Relaxed structures from a DFT study of these cases:
- N on O's site with added F near the interface of amorphous Al2O3 on amorphous InGaZnO4
- N on O's site near the interface of amorphous Al2O3 on amorphous InGaZnO4

They can include metastable forms and reference structures, such as a clean host or a free molecule. Learned potentials proposed many of the starting structures, and made any amorphous part.

A periodic cell (Al52FGa20In20NO157Zn20, charge +4), relaxed in r2SCAN:
271
Lattice="11 0 0 0 11 0 0 0 25.6374" pbc="T T T"
Ga 8.291 3.756 0.334
O 7.561 9.486 0.254
O 0.266 9.924 0.282
In 2.582 3.944 0.53
O 5.662 7.183 0.641
Zn 6.978 0.265 0.733
Zn 3.569 0.503 0.71
Ga 5.7 5.308 1.076
O 8.978 5.326 1.114
In 3.568 7.505 1.121
In 9.395 9.091 1.07
O 5.871 3.242 1.194
In 10.944 6.15 1.172
O 1.39 7.717 1.179
O 3.85 5.362 1.415
O 9.089 2.654 1.616
O 3.129 2.178 1.683
Zn 10.978 2.919 1.652
O 3.297 9.841 1.707
O 0.436 0.999 1.78
Zn 1.426 9.63 1.879
O 0.935 4.49 2.189
O 5.772 0.269 2.391
O 8.731 10.655 2.428
Ga 5.69 2.106 2.553
O 9.592 7.568 2.575
O 6.402 5.596 2.866
Zn 8.444 5.833 2.947
Ga 10.306 0.351 3.047
O 4.29 7.713 3.126
Ga 2.797 2.015 3.458
Zn 8.754 2.915 3.476
O 0.311 9.759 3.502
In 4.225 9.899 3.58
O 7.078 2.11 3.803
Zn 4.912 4.735 3.848
O 0.97 6.745 3.762
O 4.54 2.728 3.901
Ga 1.29 4.908 3.969
Ga 10.656 8.02 4.021
In 7.319 10.922 4.094
Zn 2.808 7.149 4.22
O 9.371 4.538 4.259
In 6.04 7.343 4.287
O 2.914 0.442 4.392
O 1.613 3.038 4.377
O 10.041 1.502 4.461
O 3.172 5.23 4.574
O 5.974 9.407 4.562
O 7.932 6.92 5.022
Zn 1.509 10.192 4.997
O 2.869 8.838 5.132
Ga 5.742 2.458 5.414
O 8.699 10.038 5.445
O 6.189 4.264 5.452
Zn 0.021 3.002 5.567
O 10.663 8.205 5.849
O 6.607 0.955 5.94
O 0.804 4.909 5.908
In 8.301 5.012 5.95
O 5.08 6.84 6.141
In 2.731 4.024 6.299
In 9.701 0.564 6.383
O 4.165 2.421 6.594
In 8.623 8.247 6.614
Zn 0.295 6.545 6.732
O 0.754 10.798 6.695
Zn 2.743 0.923 6.833
In 3.793 8.228 6.907
O 9.67 2.676 6.998
O 1.475 2.513 7.127
Zn 5.629 5.268 7.105
O 4.152 10.376 7.196
O 9.414 6.289 7.349
O 1.72 7.659 7.643
In 6.32 10.782 7.568
Ga 0.742 9.249 7.726
O 7.33 4.517 7.809
O 6.992 8.82 7.841
O 3.966 4.604 8.013
O 8.394 0.45 8.052
In 7.998 2.574 8.432
Ga 4.338 2.604 8.523
O 10.083 9.112 8.584
O 6.021 1.838 8.656
In 0.19 3.096 8.657
O 3.216 1.135 9.001
Zn 8.549 5.567 8.982
O 4.15 8.274 9.008
Ga 3.781 10.231 9.036
O 1.878 9.821 9.22
O 9.379 3.829 9.573
Zn 2.19 7.844 9.748
In 6.263 8.09 9.685
O 10.773 1.345 9.812
Ga 4.146 5.224 9.777
O 5.832 5.981 9.821
In 9.313 10.85 9.835
O 5.512 10.347 9.861
Zn 1.518 0.56 9.984
O 1.551 3.922 10.027
O 8.257 7.187 9.995
Ga 9.922 7.962 10.099
O 4.337 3.412 10.312
O 0.451 7.02 10.401
Zn 6.1 1.21 10.53
O 8.013 1.386 10.538
O 3.089 6.36 10.769
Ga 2.742 2.968 11.184
O 9.777 9.422 11.291
In 9.419 2.617 11.419
Zn 6.569 5.215 11.438
O 2.086 1.336 11.647
In 1.169 5.426 11.577
O 3.097 9.055 11.74
Zn 4.652 10.18 11.796
O 9.464 6.278 12.038
O 5.718 8.466 12.015
O 5.085 1.018 12.146
Ga 4.183 7.31 12.075
O 7.841 4.062 12.195
O 10.64 4.005 12.329
O 2.549 4.133 12.574
O 5.22 5.806 12.602
O 10.117 1.154 12.824
N 9.45 5.497 12.828
Ga 0.963 1.144 13.088
Ga 9.744 9.058 13.125
O 8.296 7.984 13.401
Ga 2.188 8.998 13.369
Zn 3.768 5.062 13.603
O 3.119 7.204 13.583
O 0.432 8.254 13.557
Ga 5.966 1.105 13.693
Ga 6.629 8.512 13.723
O 0.554 5.644 13.765
O 7.515 2.027 13.926
Al 7.922 3.715 13.908
O 1.59 10.691 13.956
Al 0.131 3.975 14.151
O 6.306 10.313 14.248
O 1.032 2.479 14.307
F 7.008 5.035 14.643
O 9.612 10.076 14.637
O 9.448 3.562 14.784
Al 0.562 7.001 14.835
In 9.317 1.113 14.87
O 3.126 9.167 15.106
O 5.838 7.569 15.235
O 5.303 1.421 15.444
O 4.101 5.683 15.441
Al 3.574 7.476 15.415
Al 2.032 10.416 15.724
O 3.075 3.415 15.831
Al 5.809 5.75 15.835
O 1.944 6.737 15.857
Al 6.225 10.959 15.946
O 0.64 4.224 16.05
O 10.273 7.331 15.971
Al 1.427 2.47 16.096
Al 9.877 9.123 16.095
Al 2.403 5.022 16.196
O 7.9 0.293 16.335
O 2.336 1 16.34
O 10.597 1.843 16.515
Al 4.579 2.736 16.454
O 0.525 9.727 16.456
O 8.27 8.46 16.594
Al 9.842 3.51 16.691
O 5.788 4.096 16.677
O 8.883 5.031 16.942
Al 6.558 8.243 16.934
O 5.509 9.694 16.863
Al 8.909 6.792 16.978
O 6.821 6.385 17.248
O 8.112 2.734 17.286
O 3.998 7.596 17.338
Al 7.319 4.247 17.572
O 2.782 10.137 17.71
Al 7.945 1.109 17.893
O 2.534 5.159 17.943
Al 4.207 9.239 17.947
O 4.323 1.971 17.994
O 1.561 2.585 18.086
Al 2.669 1.046 18.207
Al 1.051 9.584 18.162
Al 2.798 6.819 18.419
O 10.315 3.492 18.522
O 6.476 0.476 18.647
O 1.463 7.921 18.603
Al 10.923 1.765 18.688
O 10.299 9.084 18.691
O 9.374 0.785 18.84
Al 1.194 4.261 18.76
O 6.669 8.39 18.757
O 0.943 0.223 18.874
O 0.125 5.709 18.917
O 8.969 6.807 18.853
Al 7.155 6.696 19.148
O 7.53 4.768 19.266
Al 9.485 4.958 19.263
Al 10.832 7.428 19.292
Al 5.141 1.484 19.53
O 4.549 9.304 19.71
Al 9.512 10.27 19.739
O 3.382 0.857 19.931
Al 6.375 9.902 19.857
O 3.5 6.692 20.028
O 1.879 4.235 20.44
O 5.969 6.323 20.389
O 0.461 1.935 20.479
O 6.04 2.79 20.476
O 8.005 10.079 20.524
Al 0.978 0.214 20.779
Al 4.866 7.721 20.839
O 5.62 0.328 20.914
Al 6.118 4.578 20.891
O 2.039 9.75 20.872
O 9.714 4.799 20.985
O 0.07 7.455 21.033
Al 3.748 10.427 21.013
Al 2.954 5.461 21.16
O 10.443 10.409 21.168
O 6.224 8.733 21.51
Al 1.29 2.979 21.566
O 4.382 4.535 21.69
Al 1.652 8.188 21.831
Al 6.631 1.64 21.867
Al 0.049 5.792 21.893
O 3.605 8.287 22.047
O 1.815 6.303 22.212
Al 7.606 9.598 22.191
O 8.289 2.347 22.292
O 7.19 4.846 22.348
Al 8.88 4.2 22.463
O 1.018 0.498 22.58
O 2.682 2.471 22.584
O 0.375 3.983 22.661
O 3.882 10.947 22.795
Al 10.613 10.263 22.944
O 7.013 0.098 23.043
Al 4.15 3.349 22.983
O 9.075 9.079 23.047
O 5.616 2.375 23.16
O 9.778 5.941 23.159
O 0.772 8.872 23.319
Al 2.487 0.854 23.368
O 5.022 6.463 23.543
Al 6.571 5.779 23.736
Al 4.143 7.934 23.677
Al 9.271 7.467 23.823
Al 5.368 10.849 23.783
Al 8.72 1.725 23.917
O 10.018 0.545 24.241
O 7.569 7.18 24.23
O 9.32 3.543 24.26
O 5.359 9.141 24.279
Al 0.104 3.947 24.378
O 4.083 3.487 24.739
O 2.834 8.06 24.818
O 2.159 0.512 25.019
Al 5.728 2.64 25.057
O 6.694 4.627 25.118
Al 1.05 8.406 25.056
O 7.507 1.956 25.213
O 1.018 5.165 25.234
Al 6.548 8.24 25.232
O 5.21 0.814 25.28
O 10.274 7.67 25.274
O 0.626 2.591 25.377
Al 0.46 0.757 25.547

A periodic cell (Al52FGa20In20NO157Zn20, charge +4), relaxed in r2SCAN:
271
Lattice="11 0 0 0 11 0 0 0 25.6374" pbc="T T T"
O 7.559 9.478 0.245
O 0.271 9.916 0.248
Ga 8.271 3.764 0.273
In 2.572 3.951 0.502
Zn 6.941 0.244 0.722
Zn 3.553 0.534 0.701
O 5.675 7.178 0.655
Ga 5.673 5.29 1.089
O 8.957 5.318 1.115
In 3.557 7.512 1.101
In 9.401 9.101 1.055
O 5.845 3.241 1.185
In 10.95 6.15 1.171
O 1.384 7.723 1.162
O 3.824 5.382 1.361
O 9.107 2.78 1.635
Zn 0.025 2.899 1.644
O 3.322 9.822 1.639
O 0.381 0.98 1.74
O 3.079 2.201 1.665
Zn 1.444 9.645 1.855
O 0.915 4.498 2.193
O 5.795 0.3 2.388
O 8.745 10.658 2.424
O 9.615 7.553 2.542
Ga 5.755 2.136 2.581
O 6.375 5.573 2.88
Zn 8.421 5.849 2.962
Ga 10.328 0.313 3.073
O 4.275 7.703 3.116
Ga 2.821 2.035 3.458
Zn 8.825 2.894 3.532
O 0.352 9.743 3.5
In 4.236 9.901 3.528
O 7.125 2.131 3.831
O 1.005 6.732 3.753
O 4.568 2.723 3.905
Zn 4.936 4.725 3.948
Ga 1.297 4.887 3.991
Ga 10.683 8.003 3.992
In 7.325 10.932 4.108
O 9.345 4.577 4.243
O 2.894 0.398 4.25
Zn 2.828 7.136 4.256
In 6.01 7.342 4.306
O 1.601 3.028 4.358
O 10.072 1.493 4.463
O 5.979 9.404 4.515
O 3.17 5.218 4.582
O 7.912 6.914 4.993
Zn 1.544 10.207 5.034
O 2.894 8.838 5.123
O 8.733 10.05 5.415
Ga 5.706 2.45 5.491
O 6.142 4.278 5.542
Zn 0.114 2.941 5.644
O 10.62 8.145 5.805
O 6.59 0.928 5.943
O 0.82 4.91 5.934
In 8.277 5.016 5.943
O 5.038 6.837 6.147
In 9.709 0.55 6.416
In 2.777 4.084 6.4
O 4.139 2.377 6.591
In 8.615 8.261 6.576
Zn 0.251 6.541 6.74
O 0.753 10.767 6.723
In 3.815 8.283 6.926
Zn 2.748 0.944 7.003
O 9.709 2.632 7.008
O 1.492 2.518 7.148
Zn 5.63 5.384 7.338
O 4.11 10.394 7.268
O 9.352 6.32 7.391
O 1.698 7.688 7.623
In 6.304 10.826 7.637
O 7.396 4.434 7.764
O 7.009 8.83 7.806
Ga 0.757 9.296 7.861
O 8.408 0.411 8.091
O 3.986 4.533 8.072
In 8.051 2.535 8.467
O 6.038 1.885 8.641
Ga 4.364 2.706 8.562
O 10.07 9.067 8.641
In 0.226 3.079 8.716
Zn 8.462 5.531 8.999
O 4.122 8.335 9.046
O 3.258 1.176 9.066
O 5.916 6.11 9.243
Ga 3.798 10.255 9.16
O 1.884 9.812 9.318
O 9.411 3.84 9.565
Zn 2.219 7.639 9.591
In 6.248 8.164 9.636
O 10.822 1.284 9.768
O 5.612 10.384 9.796
In 9.323 10.873 9.913
O 1.609 3.943 10.003
Zn 1.569 0.572 10.069
Ga 9.94 7.903 10.14
O 8.284 7.043 10.236
Ga 4.638 5.261 10.261
O 4.455 3.409 10.397
O 0.47 6.977 10.401
Zn 6.098 1.254 10.526
O 8.039 1.466 10.543
O 3.176 6.392 10.739
Ga 2.786 3.04 11.184
O 9.719 9.364 11.31
In 9.385 2.744 11.48
In 1.104 5.387 11.612
O 2.152 1.405 11.679
O 3.268 9.254 11.828
Zn 7.493 6.173 11.905
Ga 4.189 7.499 11.926
O 5.843 8.485 11.925
O 5.422 5.879 11.99
O 5.09 1.15 12.137
Zn 4.891 10.272 12.233
O 10.986 3.683 12.26
O 8.137 4.384 12.253
O 2.716 4.283 12.541
O 10.118 1.099 12.798
Ga 0.958 1.22 13.05
Ga 9.768 8.907 13.094
O 8.246 7.718 13.174
Ga 2.214 9.059 13.348
Zn 4.133 5.144 13.419
O 3.321 7.232 13.509
O 0.489 8.233 13.529
Ga 5.812 1.787 13.631
F 5.554 3.654 13.745
O 0.407 5.635 13.688
Ga 6.656 8.486 13.716
O 7.612 2.043 13.766
Al 7.953 3.76 13.848
O 1.545 10.725 13.926
O 6.193 10.233 14.039
Al 0.11 3.951 14.068
O 1.091 2.5 14.318
O 9.483 9.921 14.571
In 9.302 1.047 14.779
O 9.468 3.543 14.778
N 7.297 5.301 14.816
Al 0.533 6.944 14.789
O 8.261 6.056 14.926
O 3.1 9.179 15.078
O 5.839 7.61 15.23
Al 3.613 7.487 15.334
O 5.29 1.458 15.378
O 4.146 5.686 15.364
O 1.979 6.726 15.727
Al 2.011 10.448 15.672
Al 6.176 10.937 15.671
O 3.091 3.416 15.836
O 0.651 4.232 16.048
Al 5.778 5.795 15.953
O 10.312 7.331 15.996
Al 1.45 2.481 16.085
Al 2.425 5.025 16.11
Al 9.896 9.104 16.093
O 7.825 0.293 16.199
O 2.366 1.005 16.316
Al 4.591 2.757 16.432
O 0.508 9.781 16.416
O 10.606 1.808 16.475
O 8.284 8.486 16.579
Al 9.867 3.481 16.65
O 5.808 4.118 16.723
O 5.524 9.764 16.793
Al 8.856 6.774 16.896
Al 6.581 8.32 16.929
O 8.917 4.992 17.098
O 8.11 2.691 17.26
O 6.828 6.457 17.289
O 4.023 7.617 17.286
Al 7.328 4.176 17.632
O 2.787 10.142 17.69
Al 7.924 1.044 17.797
O 2.545 5.184 17.871
Al 4.234 9.274 17.892
O 4.354 1.97 17.963
O 1.579 2.572 18.06
Al 1.055 9.594 18.116
Al 2.688 1.05 18.172
Al 2.808 6.837 18.356
O 10.342 3.464 18.497
O 1.461 7.925 18.536
Al 10.924 1.743 18.646
O 10.302 9.089 18.642
O 6.499 0.475 18.667
Al 1.208 4.261 18.686
O 6.68 8.457 18.747
O 9.367 0.741 18.754
O 8.974 6.828 18.83
O 0.952 0.215 18.858
O 0.143 5.706 18.882
Al 7.171 6.748 19.136
Al 9.497 4.964 19.173
Al 10.823 7.426 19.222
O 7.491 4.773 19.294
Al 5.157 1.502 19.501
O 4.551 9.332 19.679
Al 9.511 10.261 19.704
Al 6.385 9.946 19.844
O 3.39 0.886 19.9
O 3.507 6.705 19.968
O 1.896 4.227 20.381
O 5.981 6.374 20.38
O 0.454 1.919 20.457
O 6.027 2.809 20.462
O 8.014 10.093 20.525
Al 0.981 0.205 20.754
Al 6.147 4.611 20.842
Al 4.858 7.756 20.789
O 5.61 0.352 20.912
O 9.706 4.808 20.919
O 2.07 9.756 20.864
O 0.081 7.466 20.972
Al 3.764 10.475 20.976
Al 2.957 5.467 21.094
O 10.453 10.385 21.132
Al 1.29 2.987 21.513
O 6.202 8.771 21.508
O 4.391 4.575 21.675
Al 6.621 1.664 21.846
Al 0.032 5.795 21.823
Al 1.657 8.186 21.797
O 3.602 8.224 22.032
O 1.797 6.289 22.146
Al 7.602 9.613 22.181
O 8.284 2.353 22.264
O 7.195 4.855 22.325
Al 8.889 4.202 22.408
O 2.68 2.477 22.546
O 1.017 0.479 22.562
O 0.353 3.974 22.616
O 3.88 10.941 22.777
Al 10.611 10.252 22.912
O 7.019 0.116 23.043
Al 4.147 3.365 22.952
O 9.069 9.078 23.03
O 5.616 2.392 23.148
O 9.778 5.95 23.106
Al 2.484 0.86 23.342
O 0.76 8.849 23.289
O 5.025 6.45 23.621
Al 6.585 5.766 23.726
Al 4.141 7.929 23.666
Al 9.275 7.465 23.797
Al 5.365 10.843 23.766
Al 8.697 1.71 23.885
O 10.004 0.538 24.209
O 9.307 3.553 24.229
O 7.578 7.167 24.224
Al 0.095 3.941 24.339
O 5.36 9.134 24.268
O 4.069 3.482 24.713
O 2.824 8.052 24.793
O 2.154 0.528 24.997
Al 5.71 2.639 25.045
Al 1.043 8.397 25.032
O 6.686 4.62 25.11
O 7.515 1.966 25.218
O 0.996 5.158 25.215
Al 6.55 8.227 25.22
O 5.207 0.814 25.262
O 0.599 2.586 25.348
O 10.266 7.657 25.259
Al 0.445 0.75 25.51

A periodic cell (Al52FGa20In20NO157Zn20, charge +4), relaxed in r2SCAN:
271
Lattice="11 0 0 0 11 0 0 0 25.6374" pbc="T T T"
O 7.572 9.494 0.243
Ga 8.286 3.756 0.338
O 0.263 9.924 0.277
In 2.563 3.948 0.568
O 5.653 7.175 0.598
Zn 6.991 0.271 0.744
Zn 3.561 0.522 0.714
Ga 5.691 5.309 1.082
O 8.962 5.332 1.099
In 3.563 7.512 1.115
In 9.403 9.086 1.067
O 5.882 3.251 1.201
In 10.942 6.153 1.186
O 1.391 7.725 1.163
O 3.844 5.374 1.402
O 9.084 2.655 1.615
O 3.121 2.18 1.697
Zn 10.976 2.909 1.673
O 3.306 9.85 1.699
O 0.428 0.989 1.78
Zn 1.436 9.637 1.874
O 0.931 4.484 2.192
O 5.79 0.272 2.386
O 8.743 10.641 2.423
Ga 5.723 2.106 2.561
O 9.618 7.553 2.555
O 6.401 5.594 2.857
Zn 8.45 5.818 2.953
Ga 10.32 0.321 3.058
O 4.302 7.713 3.104
Ga 2.819 2.006 3.479
Zn 8.789 2.896 3.494
O 0.336 9.743 3.504
In 4.229 9.893 3.58
O 1.003 6.73 3.737
O 7.108 2.097 3.809
O 4.565 2.71 3.905
Zn 4.942 4.717 3.882
Ga 1.303 4.896 3.979
Ga 10.684 7.996 4.007
In 7.334 10.91 4.1
O 9.398 4.538 4.241
Zn 2.842 7.127 4.222
In 6.059 7.338 4.265
O 2.916 0.428 4.41
O 1.618 3.035 4.358
O 10.061 1.475 4.461
O 5.989 9.392 4.536
O 3.193 5.212 4.582
O 7.953 6.895 4.991
Zn 1.514 10.155 5.034
O 2.896 8.823 5.121
Ga 5.768 2.437 5.424
O 6.235 4.24 5.44
O 8.722 10.023 5.433
Zn 0.075 2.954 5.574
O 10.676 8.175 5.824
O 6.591 0.905 5.928
O 0.827 4.908 5.921
In 8.356 5 5.955
O 5.099 6.839 6.11
In 2.749 4.048 6.342
In 9.732 0.533 6.395
O 4.188 2.442 6.588
In 8.648 8.225 6.582
Zn 0.324 6.55 6.749
O 0.762 10.754 6.728
Zn 2.8 0.91 6.828
In 3.829 8.239 6.9
O 9.692 2.657 6.96
O 1.508 2.474 7.086
Zn 5.672 5.271 7.066
O 4.173 10.374 7.209
O 9.438 6.297 7.353
O 1.751 7.667 7.644
In 6.365 10.764 7.599
O 7.358 4.542 7.804
O 7.047 8.78 7.842
Ga 0.773 9.252 7.824
O 4.038 4.648 8.009
O 8.425 0.426 8.053
In 8.049 2.575 8.396
Ga 4.389 2.612 8.5
O 6.076 1.857 8.591
In 0.248 3.06 8.651
O 10.116 9.098 8.675
O 3.268 1.138 9.008
Zn 8.602 5.552 8.999
O 4.214 8.267 8.988
Ga 3.844 10.225 9.071
O 1.948 9.79 9.271
O 9.438 3.815 9.496
O 10.834 1.282 9.737
Zn 2.277 7.8 9.719
In 6.319 8.059 9.677
O 1.735 3.961 9.829
Ga 4.217 5.207 9.8
O 5.603 10.386 9.806
In 9.336 10.849 9.866
Zn 1.568 0.537 9.983
O 5.871 5.987 9.985
O 8.302 7.079 10.134
Ga 9.929 7.922 10.183
O 4.429 3.385 10.274
O 0.501 7.037 10.358
Zn 6.136 1.31 10.479
O 8.061 1.42 10.508
O 3.208 6.393 10.819
Ga 2.787 2.943 11.07
In 9.374 2.721 11.405
In 1.211 5.41 11.443
O 9.611 9.378 11.361
O 2.122 1.344 11.632
Zn 6.75 5.435 11.601
O 3.338 9.199 11.75
Zn 4.933 10.251 11.83
O 5.884 8.424 11.866
O 10.966 3.771 12.019
O 5.23 1.102 12.122
O 7.951 4.129 12.182
Ga 4.237 7.344 12.164
O 2.666 4.145 12.418
O 10.111 1.211 12.839
O 5.381 5.955 12.943
Ga 0.957 1.273 13.042
Ga 9.864 9.001 13.164
O 0.613 8.364 13.31
Ga 2.325 9.206 13.296
Ga 6.79 8.631 13.52
Zn 3.909 4.666 13.633
O 0.688 5.641 13.554
O 3.057 7.376 13.575
O 8.44 7.782 13.614
Ga 6.003 1.566 13.668
Al 0.169 4.007 13.738
F 5.429 3.391 13.824
Al 8.03 3.958 13.909
O 6.62 10.416 13.962
O 1.583 10.825 13.958
O 7.642 2.239 14.201
O 1.077 2.615 14.289
Al 0.865 7.043 14.512
O 7.473 5.487 14.619
O 9.647 3.901 14.658
O 9.652 10.042 14.659
In 9.337 1.091 14.839
Al 5.836 6.137 14.827
O 5.647 7.894 14.816
O 3.16 9.313 15.124
O 5.118 1.083 15.279
O 4.189 5.709 15.327
Al 8.72 6.732 15.315
O 10.382 7.364 15.427
Al 3.63 7.592 15.365
Al 1.994 10.477 15.692
Al 6.289 10.778 15.657
O 3.096 3.43 15.795
O 2.022 6.785 15.805
Al 1.342 2.611 16.072
Al 9.959 8.998 16.077
Al 3.978 2.003 16.246
Al 2.593 5.109 16.173
O 7.844 0.331 16.312
O 2.359 1.115 16.28
O 0.809 4.369 16.291
O 8.296 8.257 16.326
O 10.509 2.052 16.403
Al 10.083 3.932 16.53
O 0.547 9.757 16.463
O 6.099 3.904 16.65
O 8.954 5.349 16.687
O 6.411 6.446 16.752
O 5.664 9.644 16.827
N 6.456 2.751 16.935
Al 6.681 8.166 17.019
Al 7.351 5.136 17.341
O 3.966 7.731 17.294
O 7.578 2.751 17.535
O 2.787 10.257 17.739
Al 7.838 0.933 17.929
O 2.718 5.243 17.938
Al 4.251 9.352 17.863
O 4.204 1.838 17.981
O 1.476 2.626 18.115
Al 1.047 9.604 18.174
Al 2.547 1.055 18.375
O 10.005 3.539 18.373
Al 2.855 6.923 18.407
Al 1.326 4.387 18.647
O 1.456 7.948 18.603
O 10.271 9.092 18.627
O 6.389 0.407 18.71
Al 10.796 1.909 18.7
O 9.324 0.799 18.793
O 0.137 5.698 18.846
O 6.83 8.344 18.793
O 0.876 0.276 18.865
O 7.572 5.061 19.06
Al 9.496 5.04 19.323
Al 10.812 7.424 19.32
Al 5.071 1.473 19.56
Al 7.39 6.868 19.624
O 9.102 6.876 19.582
O 4.584 9.323 19.661
Al 9.515 10.269 19.716
Al 6.366 9.911 19.887
O 3.304 0.9 20.046
O 3.509 6.745 20.05
O 1.886 4.291 20.393
O 0.394 1.987 20.476
O 6.01 2.818 20.452
O 5.969 6.321 20.512
O 8.002 10.169 20.528
Al 0.956 0.254 20.781
Al 4.863 7.735 20.845
O 2.017 9.772 20.849
O 5.569 0.341 20.955
Al 5.994 4.576 20.989
O 9.795 4.643 21.003
O 0.212 7.436 21.039
Al 3.726 10.4 21.066
O 10.44 10.408 21.146
Al 2.944 5.502 21.167
Al 1.282 3.037 21.527
O 6.292 8.72 21.451
O 4.323 4.525 21.723
Al 1.673 8.212 21.839
Al 6.605 1.649 21.881
Al 0.1 5.791 21.922
O 3.649 8.411 22.033
Al 7.622 9.639 22.193
O 8.262 2.339 22.29
O 7.177 4.837 22.347
O 1.891 6.335 22.288
Al 8.866 4.19 22.453
O 0.993 0.513 22.571
O 2.654 2.469 22.557
O 0.492 4.052 22.698
O 3.86 10.966 22.834
Al 10.613 10.271 22.938
O 6.99 0.107 23.048
Al 4.096 3.339 23.017
O 9.081 9.091 23.031
O 9.754 5.963 23.099
O 5.593 2.405 23.158
O 0.783 8.898 23.316
Al 2.455 0.872 23.371
O 5.027 6.498 23.458
Al 6.561 5.795 23.736
Al 4.146 7.959 23.67
Al 9.27 7.474 23.807
Al 5.351 10.867 23.806
Al 8.723 1.738 23.915
O 10.008 0.547 24.235
O 9.337 3.552 24.225
O 7.567 7.19 24.215
O 5.373 9.152 24.265
Al 0.122 3.949 24.388
O 4.053 3.477 24.762
O 2.838 8.075 24.804
O 2.145 0.523 25.022
Al 5.724 2.662 25.065
O 6.669 4.627 25.101
Al 1.049 8.411 25.051
O 7.509 1.979 25.204
Al 6.556 8.251 25.227
O 5.215 0.835 25.292
O 1.008 5.175 25.253
O 10.276 7.668 25.254
O 0.612 2.59 25.385
Al 0.448 0.757 25.557
